Relaxed surfaces of HfMg3Pd4Cd2 (C2/m)

Miller indices refer to the conventional cell with roughly a = 16.1 Å, b = 3.3 Å, c = 6.6 Å, beta = 101.8°. A slab's termination, or an adsorbate's site, needn't be the most stable one. Unless it was free, the lattice is the bulk crystal's, which may come from another functional.

A (100) slab (2 Cd, 1 Hf, 3 Mg and 4 Pd atoms), relaxed in RPBE:
10
Lattice="3.3397 0 0 0 6.8601 0 0 0 21.2808" pbc="T T F"
Cd 0 0.038 7.482
Mg 0 3.473 7.537
Pd 1.67 1.86 9.05
Pd 1.67 5.082 9.054
Mg 0 0.039 10.64
Hf 0 3.469 10.64
Pd 1.67 1.856 12.227
Pd 1.67 5.079 12.231
Mg 0 3.466 13.744
Cd 0 0.04 13.799

A (100) slab with H added as an adsorbate (4 Cd, 1 H, 2 Hf, 6 Mg and 8 Pd atoms), relaxed in RPBE with the first 12 atoms held:
21
Lattice="6.6795 0 0 0 6.8601 0 0 0 21.2808" pbc="T T F"
Cd 0 0.038 6.232
Cd 3.34 0.038 6.232
Mg 0 3.473 6.287
Mg 3.34 3.473 6.287
Pd 1.67 1.86 7.8
Pd 5.01 1.86 7.8
Pd 1.67 5.082 7.804
Pd 5.01 5.082 7.804
Mg 0 0.039 9.39
Mg 3.34 0.039 9.39
Hf 0 3.469 9.39
Hf 3.34 3.469 9.39
Pd 5.01 1.777 10.848
Pd 5.01 5.162 10.848
Pd 1.67 1.963 11.055
Pd 1.67 4.978 11.054
Cd 0.054 0.04 12.465
Cd 3.286 0.04 12.465
Mg 3.531 3.47 12.614
Mg 6.488 3.47 12.614
H 5.01 3.47 13.884

A (100) slab with H added as an adsorbate (4 Cd, 1 H, 2 Hf, 6 Mg and 8 Pd atoms), relaxed in RPBE with the first 12 atoms held:
21
Lattice="6.6795 0 0 0 6.8601 0 0 0 21.2808" pbc="T T F"
Cd 0 0.038 6.232
Cd 3.34 0.038 6.232
Mg 0 3.473 6.287
Mg 3.34 3.473 6.287
Pd 1.67 1.86 7.8
Pd 5.01 1.86 7.8
Pd 1.67 5.082 7.804
Pd 5.01 5.082 7.804
Mg 0 0.039 9.39
Mg 3.34 0.039 9.39
Hf 0 3.469 9.39
Hf 3.34 3.469 9.39
Pd 1.74 1.832 10.868
Pd 4.939 1.832 10.868
Pd 1.573 5.033 11.037
Pd 5.105 5.033 11.036
Mg 3.34 3.481 12.457
Cd 3.34 6.816 12.455
Cd -0.001 0.111 12.63
Mg 6.679 3.223 12.593
H 0 1.689 13.849

A (100) slab with H added as an adsorbate (4 Cd, 1 H, 2 Hf, 6 Mg and 8 Pd atoms), relaxed in RPBE with the first 12 atoms held:
21
Lattice="6.6795 0 0 0 6.8601 0 0 0 21.2808" pbc="T T F"
Cd 0 0.038 6.232
Cd 3.34 0.038 6.232
Mg 0 3.473 6.287
Mg 3.34 3.473 6.287
Pd 1.67 1.86 7.8
Pd 5.01 1.86 7.8
Pd 1.67 5.082 7.804
Pd 5.01 5.082 7.804
Mg 0 0.039 9.39
Mg 3.34 0.039 9.39
Hf 0 3.469 9.39
Hf 3.34 3.469 9.39
Pd 1.67 1.836 10.929
Pd 5.01 1.892 10.952
Pd 5.01 5.065 10.98
Pd 1.67 5.037 11.181
Cd 3.398 0.109 12.542
Cd 6.621 0.109 12.542
Mg 3.365 3.417 12.52
Mg 6.656 3.417 12.523
H 1.67 4.696 12.929

A (100) slab with CO added as an adsorbate (1 C, 4 Cd, 2 Hf, 6 Mg, 1 O and 8 Pd atoms), relaxed in RPBE with the first 12 atoms held:
22
Lattice="6.6795 0 0 0 6.8601 0 0 0 21.2808" pbc="T T F"
Cd 0 0.038 6.232
Cd 3.34 0.038 6.232
Mg 0 3.473 6.287
Mg 3.34 3.473 6.287
Pd 1.67 1.86 7.8
Pd 5.01 1.86 7.8
Pd 1.67 5.082 7.804
Pd 5.01 5.082 7.804
Mg 0 0.039 9.39
Mg 3.34 0.039 9.39
Hf 0 3.469 9.39
Hf 3.34 3.469 9.39
Pd 1.668 1.874 10.967
Pd 5.012 1.874 10.967
Pd 1.667 5.066 10.966
Pd 5.012 5.066 10.966
Cd 0 0.039 12.512
Cd 3.34 0.039 12.513
Mg 0 3.47 12.546
Mg 3.34 3.47 12.502
C 0 3.476 14.796
O 0 3.48 15.949

A (100) slab with CO added as an adsorbate (1 C, 4 Cd, 2 Hf, 6 Mg, 1 O and 8 Pd atoms), relaxed in RPBE with the first 12 atoms held:
22
Lattice="6.6795 0 0 0 6.8601 0 0 0 21.2808" pbc="T T F"
Cd 0 0.038 6.232
Cd 3.34 0.038 6.232
Mg 0 3.473 6.287
Mg 3.34 3.473 6.287
Pd 1.67 1.86 7.8
Pd 5.01 1.86 7.8
Pd 1.67 5.082 7.804
Pd 5.01 5.082 7.804
Mg 0 0.039 9.39
Mg 3.34 0.039 9.39
Hf 0 3.469 9.39
Hf 3.34 3.469 9.39
Pd 5.01 1.836 10.897
Pd 5.01 5.102 10.896
Pd 1.67 1.9 11.013
Pd 1.67 5.038 11.013
Cd 0.006 0.038 12.504
Cd 3.334 0.038 12.504
Mg 3.416 3.469 12.579
Mg 6.603 3.469 12.579
C 5.01 3.466 14.464
O 5.01 3.458 15.632
